Relaxed structures from a DFT study of Ir(CH2CHCH2)3 adsorbed on Al/Ir-terminated IrAl(110) precovered with 2.8 CH2CHCH2 per nm²

They can include metastable forms and reference structures, such as a clean host or a free molecule. Learned potentials proposed many of the starting structures, and made any amorphous part.

A slab (Al56C24H40Ir57), relaxed in rev-vdW-DF2 with the first 56 atoms held:
177
Lattice="14.7277 0 0 -4.9092 12.1497 0 0 0 27.5" pbc="T T F"
Al 3.682 0 6
Al 11.046 0 6
Ir 1.227 0.868 6
Ir 8.591 0.868 6
Al 6.137 1.736 6
Al 13.5 1.736 6
Ir 3.682 2.603 6
Ir 11.046 2.603 6
Al 1.227 3.471 6
Al 8.591 3.471 6
Ir -1.227 4.339 6
Ir 6.137 4.339 6
Al 3.682 5.207 6
Al 11.046 5.207 6
Ir 1.227 6.075 6
Ir 8.591 6.075 6
Al -1.227 6.943 6
Al 6.137 6.943 6
Ir 3.682 7.811 6
Ir 11.046 7.811 6
Al 1.227 8.678 6
Al 8.591 8.678 6
Ir -1.227 9.546 6
Ir 6.137 9.546 6
Al -3.682 10.414 6
Al 3.682 10.414 6
Ir 1.227 11.282 6
Ir 8.591 11.282 6
Al 0 0 8.126
Al 7.364 0 8.126
Ir 4.909 0.868 8.126
Ir 12.273 0.868 8.126
Al 2.455 1.736 8.126
Al 9.819 1.736 8.126
Ir 0 2.603 8.126
Ir 7.364 2.603 8.126
Al 4.909 3.471 8.126
Al 12.273 3.471 8.126
Ir 2.455 4.339 8.126
Ir 9.819 4.339 8.126
Al 0 5.207 8.126
Al 7.364 5.207 8.126
Ir -2.455 6.075 8.126
Ir 4.909 6.075 8.126
Al 2.455 6.943 8.126
Al 9.819 6.943 8.126
Ir 0 7.811 8.126
Ir 7.364 7.811 8.126
Al -2.455 8.678 8.126
Al 4.909 8.678 8.126
Ir 2.455 9.546 8.126
Ir 9.819 9.546 8.126
Al 0 10.414 8.126
Al 7.364 10.414 8.126
Ir -2.455 11.282 8.126
Ir 4.909 11.282 8.126
Ir 1.226 0.876 10.222
Ir 8.592 0.859 10.215
Ir 3.693 2.592 10.22
Ir 11.041 2.618 10.22
Ir -1.214 4.329 10.226
Ir 6.136 4.338 10.21
Ir 1.254 6.048 10.199
Ir 8.594 6.061 10.228
Ir 3.699 7.786 10.198
Ir 11.04 7.827 10.224
Al 1.229 8.675 10.233
Ir -1.239 9.573 10.2
Ir 6.132 9.555 10.221
Ir 1.196 11.313 10.219
Ir 8.598 11.277 10.226
Al 3.688 0.003 10.305
Al 6.133 1.732 10.275
Al 13.506 1.742 10.291
Al 1.225 3.465 10.284
Al 8.593 3.474 10.294
Al 3.687 5.21 10.296
Al 11.044 5.211 10.28
Al 6.135 6.937 10.304
Al -1.206 6.957 10.271
Al 8.591 8.672 10.301
Al -3.684 10.415 10.278
Al 3.674 10.395 10.276
Al 6.127 12.144 10.275
Al 9.783 1.772 12.342
Ir 0.055 7.845 12.272
Ir 2.419 9.5 12.263
Al 7.398 10.329 12.345
Al -0.027 0.068 12.358
Ir 12.22 0.82 12.382
Al 2.497 1.688 12.364
Ir 7.34 2.524 12.38
Al 12.3 3.405 12.352
Al 4.866 3.515 12.358
Ir 2.418 4.291 12.387
Al 7.365 5.156 12.404
Al -0.032 5.303 12.362
Ir 4.927 6.055 12.397
Ir 12.226 6.059 12.378
Al 9.786 6.996 12.359
Ir 7.338 7.755 12.421
Al -2.376 8.616 12.367
Al 4.865 8.663 12.394
Ir -2.518 11.279 12.384
Al 2.497 12.063 12.355
Ir 4.957 0.879 12.48
Ir 0.023 2.66 12.487
Ir 9.855 4.357 12.476
Al 2.457 6.924 12.466
Ir 9.883 9.585 12.47
Al -0.005 10.403 12.46
Ir 4.96 11.257 12.459
C 11.757 0.54 14.486
C 5.408 1.854 14.489
C 6.779 2.441 14.471
C 0.571 3.587 14.524
C 1.945 4.158 14.502
C 10.968 4.53 14.499
C 11.891 5.695 14.488
C -3.838 9.702 14.501
C -2.702 10.677 14.471
C 5.927 11.52 14.505
C 5.187 0.451 14.624
C 0.335 2.183 14.61
C 9.555 4.679 14.627
C 4.844 6.455 14.608
C 7.116 7.656 14.616
C 9.54 10.167 14.56
C 4.51 11.673 14.578
H 9.042 0.524 14.819
H 4.591 2.521 14.8
H 11.404 3.564 14.793
H 4.258 7.37 14.793
H 9.4 11.236 14.771
H 11.267 1.425 14.927
H 1.195 1.546 14.857
H 6.797 3.442 14.92
H -0.23 4.257 14.86
H 9.181 5.666 14.925
H 6.715 8.628 14.931
H 11.1 8.703 14.904
H -1.783 10.228 14.873
H 6.354 10.573 14.855
H 1.132 11.972 14.904
H 4.239 0.11 15.043
H 7.487 1.803 15.023
H 2.659 3.49 15.013
H 8.981 3.846 15.037
H 1.985 5.149 14.974
H -1.891 5.489 15.006
H 4.273 5.588 14.968
H 6.764 5.57 15.013
H 11.423 6.571 14.963
H 8.126 7.578 15.05
H 8.786 9.535 15.031
H 3.904 10.864 14.992
H 12.676 0.339 15.054
H -0.602 1.841 15.054
C 6.245 6.542 15.131
H -2.942 11.575 15.063
H 4.841 9.282 16.299
H 5.452 4.028 16.354
H 7.726 4.854 17.051
C 5.431 8.826 17.098
Ir 5.546 6.677 17.172
H 6.424 9.27 17.238
C 5.59 4.555 17.3
H 3.466 4.864 17.658
C 6.866 5.037 17.701
C 4.47 5.039 18.057
C 4.737 8.315 18.25
H 3.649 8.347 18.342
H 7.106 5.152 18.761
H 4.526 5.057 19.149
C 5.545 7.571 19.159
H 6.576 7.885 19.349
H 5.065 7.051 19.991

A slab (Al56C24H40Ir57), relaxed in rev-vdW-DF2 with the first 56 atoms held:
177
Lattice="14.7277 0 0 -4.9092 12.1497 0 0 0 27.5" pbc="T T F"
Al 3.682 0 6
Al 11.046 0 6
Ir 1.227 0.868 6
Ir 8.591 0.868 6
Al 6.137 1.736 6
Al 13.5 1.736 6
Ir 3.682 2.603 6
Ir 11.046 2.603 6
Al 1.227 3.471 6
Al 8.591 3.471 6
Ir -1.227 4.339 6
Ir 6.137 4.339 6
Al 3.682 5.207 6
Al 11.046 5.207 6
Ir 1.227 6.075 6
Ir 8.591 6.075 6
Al -1.227 6.943 6
Al 6.137 6.943 6
Ir 3.682 7.811 6
Ir 11.046 7.811 6
Al 1.227 8.678 6
Al 8.591 8.678 6
Ir -1.227 9.546 6
Ir 6.137 9.546 6
Al -3.682 10.414 6
Al 3.682 10.414 6
Ir 1.227 11.282 6
Ir 8.591 11.282 6
Al 0 0 8.126
Al 7.364 0 8.126
Ir 4.909 0.868 8.126
Ir 12.273 0.868 8.126
Al 2.455 1.736 8.126
Al 9.819 1.736 8.126
Ir 0 2.603 8.126
Ir 7.364 2.603 8.126
Al 4.909 3.471 8.126
Al 12.273 3.471 8.126
Ir 2.455 4.339 8.126
Ir 9.819 4.339 8.126
Al 0 5.207 8.126
Al 7.364 5.207 8.126
Ir -2.455 6.075 8.126
Ir 4.909 6.075 8.126
Al 2.455 6.943 8.126
Al 9.819 6.943 8.126
Ir 0 7.811 8.126
Ir 7.364 7.811 8.126
Al -2.455 8.678 8.126
Al 4.909 8.678 8.126
Ir 2.455 9.546 8.126
Ir 9.819 9.546 8.126
Al 0 10.414 8.126
Al 7.364 10.414 8.126
Ir -2.455 11.282 8.126
Ir 4.909 11.282 8.126
Ir 8.607 0.835 10.2
Ir 1.236 0.861 10.219
Al 6.143 1.739 10.235
Ir 3.66 2.645 10.219
Ir 11.076 2.559 10.22
Ir -1.208 4.306 10.203
Ir 6.11 4.367 10.199
Al 11.046 5.207 10.24
Ir 1.23 6.063 10.222
Ir 8.56 6.117 10.221
Ir 3.682 7.819 10.221
Ir 11.016 7.838 10.202
Ir 6.142 9.543 10.221
Ir -1.241 9.555 10.223
Ir 1.256 11.242 10.218
Ir 8.588 11.288 10.222
Al 3.699 0.007 10.277
Al 13.492 1.731 10.306
Al 1.232 3.474 10.284
Al 8.59 3.473 10.256
Al 3.675 5.207 10.309
Al -1.246 6.931 10.27
Al 6.137 6.95 10.285
Al 1.232 8.674 10.285
Al 8.585 8.672 10.308
Al -3.677 10.421 10.28
Al 3.675 10.414 10.305
Al 6.143 12.147 10.284
Ir 4.958 0.908 12.263
Ir 7.335 2.589 12.259
Ir 9.852 4.361 12.256
Ir 12.24 6.047 12.273
Al 14.693 0.051 12.354
Al 2.511 1.684 12.362
Al 9.756 1.817 12.377
Ir 0.06 2.615 12.386
Al 12.286 3.473 12.45
Al 7.417 5.125 12.38
Al -0.058 5.274 12.379
Ir 4.943 6.132 12.39
Al 2.49 6.894 12.361
Ir 0.049 7.833 12.385
Al -2.413 8.591 12.366
Al 4.873 8.728 12.368
Ir 9.867 9.593 12.392
Al 7.397 10.358 12.366
Al -0.014 10.494 12.352
Ir 4.965 11.295 12.385
Al 7.385 0.023 12.464
Ir 12.223 0.842 12.478
Al 4.928 3.487 12.46
Ir 2.42 4.313 12.483
Al 9.83 6.951 12.459
Ir 7.332 7.771 12.477
Ir 2.412 9.536 12.478
Ir -2.465 11.244 12.465
C 11.148 0.712 14.508
C 0.369 3.022 14.493
C 1.315 4.166 14.508
C 5.498 6.199 14.495
C 6.846 6.831 14.514
C 0.391 8.221 14.492
C 1.365 9.348 14.515
C 10.337 9.858 14.497
C -2.982 10.335 14.499
C 5.203 11.79 14.49
C 12.538 0.406 14.608
C 2.724 3.997 14.641
C 7.017 8.244 14.603
C 2.77 9.122 14.609
C -2.648 11.718 14.609
H 10.819 1.708 14.832
H 0.89 5.138 14.798
H 7.68 6.202 14.847
H -2.224 9.601 14.808
H 0.986 10.326 14.841
H 1.453 0.251 14.894
H 3.094 3.006 14.93
H 5.528 5.193 14.937
H 3.091 8.104 14.862
H 6.13 8.84 14.851
H 7.882 11.52 14.868
H 4.26 12.136 14.936
H 0.806 2.146 14.997
H -0.577 3.276 14.982
H 4.763 6.809 15.043
H 0.812 7.326 14.977
H -0.548 8.474 15.004
H 7.94 8.631 15.043
H 10.227 8.905 15.027
H 3.4 9.901 15.041
H 9.677 10.603 14.967
H 5.551 10.899 15.035
H -1.671 12.001 15.008
H 13.21 1.144 15.051
H 3.311 4.82 15.05
H 10.012 4.476 15.153
H -2.041 5.453 15.281
H 10.379 6.946 15.452
H 12.065 3.159 16.031
C 9.713 4.982 16.079
C -1.762 5.66 16.323
C 9.897 6.386 16.258
H -1.245 6.609 16.477
H 9.188 6.955 16.871
C 12.334 3.453 17.051
H 9.227 3.192 17.226
C -1.519 4.581 17.225
C 9.268 4.283 17.25
Ir 11.209 5.237 17.588
H 12.377 2.628 17.766
H 8.515 4.753 17.891
H -0.816 4.656 18.059
H 11.289 7.969 18.488
C 11.623 6.993 18.846
H -2.056 6.949 19.154
C 10.683 6.113 19.463
H 9.633 6.378 19.601
C 11.192 4.795 19.724
H 10.506 4.025 20.082
H 12.218 4.695 20.093

A slab (Al56C24H40Ir57), relaxed in rev-vdW-DF2 with the first 56 atoms held:
177
Lattice="14.7277 0 0 -4.9092 12.1497 0 0 0 27.5" pbc="T T F"
Al 3.682 0 6
Al 11.046 0 6
Ir 1.227 0.868 6
Ir 8.591 0.868 6
Al 6.137 1.736 6
Al 13.5 1.736 6
Ir 3.682 2.603 6
Ir 11.046 2.603 6
Al 1.227 3.471 6
Al 8.591 3.471 6
Ir -1.227 4.339 6
Ir 6.137 4.339 6
Al 3.682 5.207 6
Al 11.046 5.207 6
Ir 1.227 6.075 6
Ir 8.591 6.075 6
Al -1.227 6.943 6
Al 6.137 6.943 6
Ir 3.682 7.811 6
Ir 11.046 7.811 6
Al 1.227 8.678 6
Al 8.591 8.678 6
Ir -1.227 9.546 6
Ir 6.137 9.546 6
Al -3.682 10.414 6
Al 3.682 10.414 6
Ir 1.227 11.282 6
Ir 8.591 11.282 6
Al 0 0 8.126
Al 7.364 0 8.126
Ir 4.909 0.868 8.126
Ir 12.273 0.868 8.126
Al 2.455 1.736 8.126
Al 9.819 1.736 8.126
Ir 0 2.603 8.126
Ir 7.364 2.603 8.126
Al 4.909 3.471 8.126
Al 12.273 3.471 8.126
Ir 2.455 4.339 8.126
Ir 9.819 4.339 8.126
Al 0 5.207 8.126
Al 7.364 5.207 8.126
Ir -2.455 6.075 8.126
Ir 4.909 6.075 8.126
Al 2.455 6.943 8.126
Al 9.819 6.943 8.126
Ir 0 7.811 8.126
Ir 7.364 7.811 8.126
Al -2.455 8.678 8.126
Al 4.909 8.678 8.126
Ir 2.455 9.546 8.126
Ir 9.819 9.546 8.126
Al 0 10.414 8.126
Al 7.364 10.414 8.126
Ir -2.455 11.282 8.126
Ir 4.909 11.282 8.126
Ir 8.608 0.834 10.201
Ir 1.235 0.862 10.221
Al 6.141 1.74 10.238
Ir 3.658 2.645 10.221
Ir 11.075 2.561 10.22
Ir -1.211 4.308 10.202
Ir 6.107 4.369 10.2
Al 11.043 5.205 10.241
Ir 1.232 6.062 10.219
Ir 8.559 6.117 10.22
Ir 3.681 7.822 10.219
Ir 11.019 7.834 10.2
Ir 6.144 9.542 10.22
Ir -1.239 9.554 10.222
Ir 1.255 11.243 10.22
Ir 8.59 11.286 10.219
Al 3.696 0.007 10.28
Al 11.055 0 10.284
Al 13.493 1.732 10.306
Al 1.23 3.473 10.284
Al 8.591 3.473 10.259
Al 3.673 5.206 10.308
Al -1.248 6.929 10.269
Al 6.138 6.951 10.283
Al 1.232 8.676 10.283
Al 8.588 8.671 10.306
Al -3.676 10.42 10.28
Al 3.674 10.415 10.305
Ir 4.953 0.907 12.27
Ir 7.333 2.591 12.263
Ir 9.849 4.365 12.259
Ir 12.234 6.046 12.271
Al 14.69 0.047 12.362
Al 2.507 1.683 12.371
Al 9.758 1.821 12.386
Ir 0.059 2.61 12.385
Al 7.417 5.129 12.382
Al -0.066 5.274 12.369
Ir 4.947 6.132 12.389
Al 2.492 6.895 12.353
Ir 0.043 7.833 12.376
Al -2.415 8.59 12.357
Al 4.873 8.735 12.363
Ir 9.858 9.597 12.388
Al 7.401 10.366 12.361
Al -0.016 10.495 12.356
Ir 4.966 11.309 12.387
Al 7.386 0.022 12.468
Ir 12.228 0.854 12.477
Al 4.922 3.489 12.462
Al 12.28 3.479 12.461
Ir 2.411 4.316 12.481
Al 9.83 6.947 12.461
Ir 7.334 7.781 12.477
Ir 2.413 9.537 12.479
Ir -2.473 11.238 12.467
C 11.183 0.671 14.521
C 0.313 3.081 14.49
C 1.295 4.199 14.498
C 5.452 6.29 14.494
C 6.834 6.839 14.514
C 0.409 8.135 14.489
C 1.325 9.303 14.514
C 10.401 9.711 14.491
C -2.954 10.294 14.494
C 5.301 11.698 14.496
C 12.588 0.445 14.612
C 2.698 3.983 14.635
C 7.084 8.239 14.615
C 2.738 9.158 14.621
C -2.723 11.699 14.603
H 10.801 1.65 14.842
H 0.905 5.185 14.787
H 7.634 6.153 14.824
H -2.143 9.627 14.815
H 0.888 10.264 14.816
H 1.33 0.178 14.879
H 3.03 2.982 14.93
H 0.886 7.253 14.945
H 3.109 8.161 14.889
H 6.231 8.872 14.884
H 8 11.578 14.869
H 13.22 1.225 15.04
H 0.714 2.204 15.022
H -0.639 3.378 14.952
H 5.401 5.306 14.973
H 4.753 6.97 15.006
H -0.534 8.325 15.018
H 8.031 8.576 15.039
H 10.385 8.718 14.96
H 9.696 10.369 15.023
H 5.718 10.809 14.995
H -1.775 12.043 15.022
H 4.357 11.966 14.982
H 3.31 4.783 15.054
H 3.32 9.976 15.051
H 6.132 0.426 15.284
H 7.931 2.079 15.585
H 5.949 3.166 15.639
C 6.774 0.333 16.168
C 7.818 1.28 16.325
H 4.125 1.419 16.41
H 1.959 11.478 16.589
C 5.964 3.474 16.691
H 6.509 4.399 16.893
C 4.237 1.872 17.398
C 4.86 3.139 17.533
C 8.553 1.318 17.551
H 9.273 2.125 17.697
Ir 6.401 1.677 17.895
H 8.824 0.372 18.031
H 3.485 1.576 18.133
H 4.626 3.77 18.393
H 1.695 11.18 19.095
C 1.177 12.123 19.289
H 0.099 12.036 19.436
C 6.813 1.025 19.903
C 6.222 2.322 20.001
H 7.875 0.897 20.123
H 5.158 2.398 20.244
H 6.836 3.144 20.373
